Relaxed structures: Fm-3m Pt(111) on P63/mmc Ta2GaC(0001)

9 cells of Pt(111) on 7 of Ta2GaC(0001), with [01-1] along [5-4-10]; the film is strained by −1.9% and −1.9% in the plane and +2.7% along its normal. The learned potential PET-MAD placed the film on the substrate, for up to three pairs of terminations. DFT then relaxed up to 6 Å on each side of the interface, with the rest of the substrate held and the rest of the film rigid, and the same atoms of each slab alone.

The interface (C14Ga14Pt54Ta28), relaxed in r2SCAN+rVV10:
110
Lattice="-1.5483 8.0451 0 -6.1932 -5.3634 0 0 0 40.32" pbc="T T F"
Ga -6.191 -3.576 7.446
Ga -4.643 -0.894 7.446
Ga -1.546 -0.894 7.446
Ga -6.191 1.788 7.446
Ga -3.094 1.788 7.446
Ga -4.643 4.469 7.446
Ga -1.546 4.469 7.446
Ta -6.192 -1.783 9.572
Ta -3.095 -1.783 9.572
Ta -4.643 0.899 9.572
Ta -1.547 0.899 9.572
Ta -6.192 3.58 9.572
Ta -3.095 3.58 9.572
Ta -1.547 6.262 9.572
C -6.191 -5.36 10.808
C -4.643 -2.678 10.808
C -6.191 0.003 10.808
C -3.095 0.003 10.808
C -4.643 2.685 10.808
C -1.546 2.685 10.808
C -3.095 5.367 10.808
Ta -6.193 -3.571 12.065
Ta -4.645 -0.89 12.065
Ta -1.548 -0.89 12.065
Ta -6.193 1.792 12.065
Ta -3.097 1.792 12.065
Ta -4.645 4.474 12.065
Ta -1.548 4.474 12.065
Ga -6.193 -1.788 14.219
Ga -3.097 -1.788 14.219
Ga -4.645 0.894 14.219
Ga -1.548 0.894 14.219
Ga -6.193 3.576 14.219
Ga -3.097 3.576 14.219
Ga -1.548 6.257 14.219
Ta -6.209 -3.587 16.37
Ta -4.649 -0.89 16.388
Ta -1.556 -0.886 16.376
Ta -6.215 1.769 16.384
Ta -3.1 1.783 16.376
Ta -4.657 4.464 16.361
Ta -1.538 4.459 16.388
C -4.63 -2.693 17.594
C -3.131 0.008 17.648
C -4.651 2.684 17.585
C -1.547 2.705 17.632
C -3.111 5.355 17.559
C -1.559 8.012 17.643
C -6.193 -0.001 17.668
Ta -3.055 -1.783 18.839
Ta -1.548 0.921 18.837
Ta -6.219 3.58 18.822
Ta -3.14 3.586 18.831
Ta -6.141 -1.829 18.854
Ta -4.665 0.955 18.86
Ta -1.602 6.199 18.863
Pt -6.174 -3.883 20.998
Pt -3.107 5.071 21.05
Pt -4.201 -2.145 21.116
Pt -2.01 -0.397 21.064
Pt -2.532 2.277 21.052
Pt -5.018 3.207 21.083
Pt -6.777 -1.147 21.191
Pt -7.086 1.53 21.184
Pt -4.58 0.494 21.337
Pt -4.592 -3.614 23.488
Pt -2.548 -1.821 23.5
Pt -0.459 -0.01 23.485
Pt -3.015 0.859 23.55
Pt -0.989 2.656 23.48
Pt -3.544 3.562 23.497
Pt -1.518 5.371 23.545
Pt -5.136 -0.944 23.588
Pt -5.603 1.78 23.577
Pt -1.481 1.213 25.844
Pt -5.619 -2.383 25.864
Pt -3.554 -0.583 25.869
Pt -6.135 0.318 25.882
Pt -4.052 2.111 25.869
Pt -6.647 2.995 25.86
Pt -1.997 3.898 25.85
Pt -4.582 4.78 25.856
Pt -2.532 6.582 25.858
Pt -6.14 -3.884 28.173
Pt -4.076 -2.096 28.173
Pt -6.656 -1.202 28.173
Pt -2.011 -0.308 28.173
Pt -4.592 0.586 28.173
Pt -7.172 1.48 28.173
Pt -2.527 2.374 28.173
Pt -5.108 3.268 28.173
Pt -3.044 5.055 28.173
Pt -4.591 -3.585 30.487
Pt -2.527 -1.797 30.487
Pt -5.107 -0.903 30.487
Pt -0.463 -0.009 30.487
Pt -3.043 0.885 30.487
Pt -5.623 1.779 30.487
Pt -0.979 2.672 30.487
Pt -3.559 3.566 30.487
Pt -1.495 5.354 30.487
Pt -5.626 -2.391 32.843
Pt -3.562 -0.603 32.843
Pt -6.142 0.291 32.843
Pt -1.497 1.185 32.843
Pt -4.078 2.078 32.843
Pt -6.658 2.972 32.843
Pt -2.013 3.866 32.843
Pt -4.594 4.76 32.843
Pt -2.529 6.548 32.843

The strained slab of Fm-3m Pt(111) alone (Pt54), relaxed in r2SCAN+rVV10:
54
Lattice="-1.5483 8.0451 0 -6.1932 -5.3634 0 0 0 25.6" pbc="T T F"
Pt -6.063 -3.593 7.005
Pt -3.999 -1.805 7.005
Pt -6.579 -0.911 7.005
Pt -1.934 -0.017 7.005
Pt -4.515 0.877 7.005
Pt -7.095 1.771 7.005
Pt -2.45 2.664 7.005
Pt -5.031 3.558 7.005
Pt -2.966 5.346 7.005
Pt -4.542 -3.41 9.345
Pt -2.478 -1.622 9.345
Pt -5.058 -0.728 9.345
Pt -0.413 0.166 9.345
Pt -2.994 1.06 9.345
Pt -5.574 1.954 9.345
Pt -0.929 2.848 9.345
Pt -3.51 3.742 9.345
Pt -1.445 5.53 9.345
Pt -5.599 -2.321 11.649
Pt -3.534 -0.533 11.649
Pt -6.115 0.361 11.649
Pt -1.47 1.255 11.649
Pt -4.05 2.149 11.649
Pt -6.631 3.043 11.649
Pt -1.986 3.936 11.649
Pt -4.566 4.83 11.649
Pt -2.502 6.618 11.649
Pt -6.148 -3.923 13.955
Pt -4.083 -2.135 13.955
Pt -6.664 -1.241 13.955
Pt -2.019 -0.347 13.955
Pt -4.6 0.547 13.955
Pt -7.18 1.441 13.955
Pt -2.535 2.335 13.955
Pt -5.116 3.229 13.955
Pt -3.051 5.016 13.955
Pt -4.599 -3.624 16.269
Pt -2.535 -1.836 16.269
Pt -5.115 -0.942 16.269
Pt -0.47 -0.048 16.269
Pt -3.051 0.846 16.269
Pt -5.631 1.74 16.269
Pt -0.986 2.634 16.269
Pt -3.567 3.527 16.269
Pt -1.502 5.315 16.269
Pt -5.634 -2.43 18.625
Pt -3.569 -0.642 18.625
Pt -6.15 0.252 18.625
Pt -1.505 1.146 18.625
Pt -4.085 2.039 18.625
Pt -6.666 2.933 18.625
Pt -2.021 3.827 18.625
Pt -4.602 4.721 18.625
Pt -2.537 6.509 18.625
